Relaxed structures: Cmcm Sr2Ta2O7(010) on Pm-3m BaSnO3(110)

1 cell of Sr2Ta2O7(010) on 1 of BaSnO3(110), with [100] along [001]; the film is strained by +4.3% and +2.5% in the plane and −2.2% along its normal. The learned potential PET-MAD placed the film on the substrate, for up to three pairs of terminations. DFT then relaxed up to 6 Å on each side of the interface, with the rest of the substrate held and the rest of the film rigid, and the same atoms of each slab alone.

The interface (7 Ba, 49 O, 7 Sn, 8 Sr and 8 Ta atoms), relaxed in r2SCAN+rVV10:
79
Lattice="4.1233 0 0 0 5.8312 0 0 0 60.48" pbc="T T F"
O 2.063 4.471 7.177
Ba 0.001 5.684 8.185
O 0.001 2.621 8.329
Sn 2.063 2.974 8.426
O 2.062 1.304 9.624
O 2.058 4.23 9.997
O 4.123 0.017 11.256
Ba 4.121 2.889 11.307
Sn 2.061 5.826 11.26
O 2.062 1.458 12.729
O 2.062 4.373 12.729
Ba 0 0 14.187
O 0 2.916 14.187
Sn 2.062 2.916 14.187
O 2.062 1.458 15.645
O 2.062 4.373 15.645
O 0 0 17.102
Sn 2.062 0 17.102
Ba 0 2.916 17.102
O 2.062 1.458 18.56
O 2.062 4.373 18.56
Ba 0 0 20.018
O 0 2.916 20.018
Sn 2.062 2.916 20.018
O 2.062 1.458 21.476
O 2.062 4.373 21.476
O 0 0.023 22.913
Ba 4.123 2.899 22.885
Sn 2.062 5.826 22.949
O 2.062 4.238 24.207
O 2.062 1.262 24.604
Sn 2.062 2.95 25.727
O 0 2.694 25.775
Ba 0 5.723 26.138
O 2.063 4.362 27.069
O 4.117 0.016 28.855
O 0.015 2.865 29.17
Sr 2.085 4.353 29.432
Ta 0.056 1.343 30.142
O 2.047 1.226 30.449
O 4.095 5.477 31.713
O 4.098 2.527 31.909
Sr 2.106 1.195 33.023
Ta 0.064 4.1 33.013
O 2.025 4.098 33.18
O 4.091 2.631 34.484
O 4.096 5.543 34.479
O 2.033 1.169 35.752
Ta 4.094 1.169 35.944
Sr 2.033 4.085 35.925
O 4.092 5.521 37.149
O 4.096 2.646 37.151
O 2.032 4.085 38.491
Ta 4.094 4.083 38.754
O 4.093 2.713 40.006
O 4.094 5.453 40.008
Sr 2.032 1.167 40.086
O 2.031 2.537 42.248
Sr 4.094 4.082 42.17
O 2.033 5.629 42.253
Ta 2.033 1.169 43.504
O 4.094 1.171 43.767
O 2.034 2.606 45.109
O 2.031 5.564 45.109
Sr 4.094 1.17 46.332
Ta 2.033 4.085 46.314
O 4.094 4.085 46.507
O 2.03 2.631 47.781
O 2.034 5.543 47.776
O 4.094 1.169 49.049
Ta 2.143 1.165 49.237
Sr 0.083 4.079 49.248
O 2.045 2.666 50.418
O 2.037 5.556 50.475
O 4.123 4.059 51.823
Ta 2.145 4.011 52.142
Sr 0.051 1.042 52.778
O 2.09 2.521 53.195
O 2.086 5.462 53.258

The strained slab of Cmcm Sr2Ta2O7(010) alone (28 O, 8 Sr and 8 Ta atoms), relaxed in r2SCAN+rVV10:
44
Lattice="4.1233 0 0 0 5.8312 0 0 0 38.4" pbc="T T F"
O 4.12 2.365 7.045
O 0.011 5.27 7.215
Sr 2.082 3.735 7.54
Ta 0.045 0.956 8.219
O 2.049 1.075 8.537
O 4.095 2.645 9.835
O 4.096 5.596 9.985
Sr 2.099 1.107 11.113
Ta 0.052 4.038 11.113
O 2.025 4.05 11.276
O 4.088 2.611 12.582
O 4.093 5.522 12.577
O 2.029 1.148 13.85
Ta 4.09 1.149 14.042
Sr 2.029 4.065 14.023
O 4.092 2.625 15.249
O 4.088 5.501 15.247
O 2.029 4.064 16.589
Ta 4.09 4.063 16.852
O 4.09 2.693 18.104
O 4.091 5.433 18.106
Sr 2.028 1.146 18.184
O 2.028 2.516 20.346
Sr 4.09 4.062 20.268
O 2.03 5.609 20.351
Ta 2.029 1.149 21.602
O 4.09 1.151 21.865
O 2.03 2.585 23.207
O 2.027 5.544 23.207
Sr 4.091 1.15 24.43
Ta 2.029 4.065 24.412
O 4.09 4.064 24.605
O 2.026 2.611 25.879
O 2.031 5.522 25.874
O 4.09 1.148 27.147
Ta 2.139 1.145 27.335
Sr 0.079 4.059 27.346
O 2.041 2.645 28.516
O 2.034 5.536 28.573
O 4.119 4.039 29.92
Ta 2.141 3.99 30.24
Sr 0.047 1.022 30.876
O 2.086 2.501 31.293
O 2.082 5.442 31.355
